Relaxed structures: In0.4375Al0.375Ga0.1875As0.375Sb0.625/AlAs0.3125Sb0.6875 on InAs0.6875Sb0.3125(001)

Each layer is strained to the substrate's lattice, and an alloy is one quasirandom cell.

Bulk In0.4375Al0.375Ga0.1875As0.375Sb0.625, strained in its (001) plane (6 Al, 6 As, 3 Ga, 7 In and 10 Sb atoms), relaxed in r2SCAN+rVV10:
32
Lattice="8.8021 0 0 0 8.8021 0 0 0 12.0653" pbc="T T T"
In 0.104 4.549 0.765
Al 0.131 8.637 0.766
Al 4.258 4.467 0.88
Al 4.261 8.741 0.867
As 2.168 8.652 2.231
Sb 6.626 8.682 2.176
As 2.262 4.538 2.336
Sb 6.527 4.514 2.287
In 2.154 2.171 3.639
Al 2.21 6.628 3.715
In 6.682 2.165 3.775
Ga 6.58 6.638 3.836
As 0.033 6.61 5.028
As 4.357 6.703 5.12
As 0.051 2.201 5.224
Sb 4.383 2.112 5.354
In 0.038 4.465 6.607
In 0.036 8.746 6.623
In 4.376 4.583 6.735
Al 4.374 8.611 6.706
Sb 6.544 8.671 8.248
Sb 2.268 8.748 8.315
Sb 2.161 4.446 8.418
Sb 6.651 4.532 8.353
Al 2.223 2.169 9.811
In 6.562 2.17 9.86
Ga 2.113 6.633 9.893
Ga 6.7 6.642 9.94
Sb 4.37 6.603 11.348
As 0.04 6.708 11.28
Sb 0.106 2.1 11.403
Sb 4.275 2.205 11.505

Bulk AlAs0.3125Sb0.6875, strained in its (001) plane (16 Al, 5 As and 11 Sb atoms), relaxed in r2SCAN+rVV10:
32
Lattice="8.8021 0 0 0 8.8021 0 0 0 11.5673" pbc="T T T"
Al 4.269 0.002 0.844
Al 0.007 4.414 0.756
Al 4.394 4.399 0.787
Al 0.126 8.786 0.817
Sb 6.617 8.788 2.246
Sb 2.182 4.411 2.275
Sb 6.621 4.417 2.265
As 2.178 8.783 2.27
Al 2.1 2.093 3.635
Al 6.721 2.206 3.737
Al 2.187 6.697 3.704
Al 6.61 6.598 3.802
As 4.365 6.6 5.044
As 0.044 2.197 5.076
Sb 4.376 2.197 5.06
As 0.033 6.607 5.06
Al 0.014 8.793 6.343
Al 0.112 4.415 6.394
Al 4.394 8.688 6.411
Al 4.282 4.508 6.46
As 2.183 4.425 7.842
Sb 6.611 4.421 7.853
Sb 2.187 8.788 7.877
Sb 6.62 8.784 7.862
Al 2.201 2.318 9.249
Al 2.184 6.491 9.275
Al 6.598 2.193 9.363
Al 6.614 6.611 9.395
Sb 0.038 2.198 10.837
Sb 4.36 2.2 10.843
Sb 0.039 6.604 10.843
Sb 4.359 6.603 10.85

A superlattice of the two layers (34 Al, 20 As, 4 Ga, 10 In and 28 Sb atoms), relaxed in r2SCAN:
96
Lattice="8.8021 0 0 0 8.8021 0 0 0 35.4617" pbc="T T T"
In 0.115 4.475 0.673
Al 4.254 4.561 0.742
Al 0.118 8.736 0.682
Al 4.273 8.668 0.782
As 2.169 8.674 2.144
Sb 6.624 8.689 2.121
As 2.278 4.54 2.24
Sb 6.516 4.528 2.19
In 2.185 2.18 3.586
Al 2.195 6.636 3.639
In 6.655 2.183 3.715
Ga 6.604 6.638 3.781
As 0.044 6.609 5.007
As 4.356 6.703 5.07
As 0.049 2.209 5.158
Sb 4.384 2.121 5.341
In 0.042 4.457 6.595
In 0.039 8.761 6.603
In 4.373 4.596 6.729
Al 4.372 8.607 6.685
Sb 6.541 8.671 8.245
Sb 2.271 8.747 8.324
Sb 2.162 4.442 8.432
Sb 6.651 4.531 8.358
Al 2.229 2.166 9.848
In 6.557 2.166 9.885
Ga 2.116 6.631 9.928
Ga 6.699 6.643 9.959
As 0.035 6.706 11.319
Sb 0.103 2.091 11.445
Sb 4.375 6.597 11.41
Sb 4.278 2.203 11.563
In 0.088 4.547 12.887
Al 0.128 8.626 12.895
Al 4.27 4.46 13.036
Al 4.261 8.738 13.008
Sb 6.629 8.668 14.336
As 2.162 8.639 14.379
As 2.242 4.539 14.468
Sb 6.544 4.507 14.478
In 2.118 2.17 15.785
Al 2.204 6.614 15.895
In 6.727 2.135 15.966
Ga 6.59 6.647 16.044
As 0.049 6.623 17.289
As 4.346 6.643 17.344
As 0.078 2.165 17.491
Sb 4.364 2.155 17.468
Al 0.036 4.456 18.623
Al 4.375 4.534 18.732
Al 0.116 8.728 18.743
Al 4.274 8.661 18.865
Sb 2.165 4.444 20.221
Sb 6.644 4.451 20.171
As 2.152 8.732 20.241
Sb 6.637 8.745 20.226
Al 2.096 2.091 21.573
Al 6.725 2.215 21.66
Al 2.163 6.684 21.715
Al 6.634 6.58 21.801
As 0.041 2.199 23.041
Sb 4.378 2.199 23.019
As 4.367 6.591 23.046
As 0.031 6.597 23.098
Al 0.012 0 24.36
Al 0.11 4.402 24.418
Al 4.394 8.693 24.413
Al 4.283 4.497 24.469
As 2.185 4.419 25.876
Sb 6.61 4.415 25.887
Sb 2.19 8.793 25.91
Sb 6.615 8.788 25.895
Al 2.2 2.324 27.307
Al 2.182 6.487 27.332
Al 6.598 2.195 27.413
Al 6.616 6.609 27.441
Sb 0.032 2.209 28.91
Sb 4.364 2.218 28.904
Sb 0.034 6.598 28.926
Sb 4.365 6.591 28.922
Al 8.795 4.41 30.442
Al 4.268 0.015 30.461
Al 4.404 4.394 30.465
Al 0.123 8.797 30.468
As 2.197 0.001 31.905
Sb 6.594 0.009 31.892
Sb 2.183 4.401 31.959
Sb 6.617 4.404 32.008
Al 2.112 2.078 33.343
Al 2.208 6.724 33.346
Al 6.706 2.162 33.489
Al 6.577 6.653 33.483
As 0.047 6.733 34.662
As 0.062 2.084 34.793
As 4.334 6.643 34.762
Sb 4.35 2.187 34.862
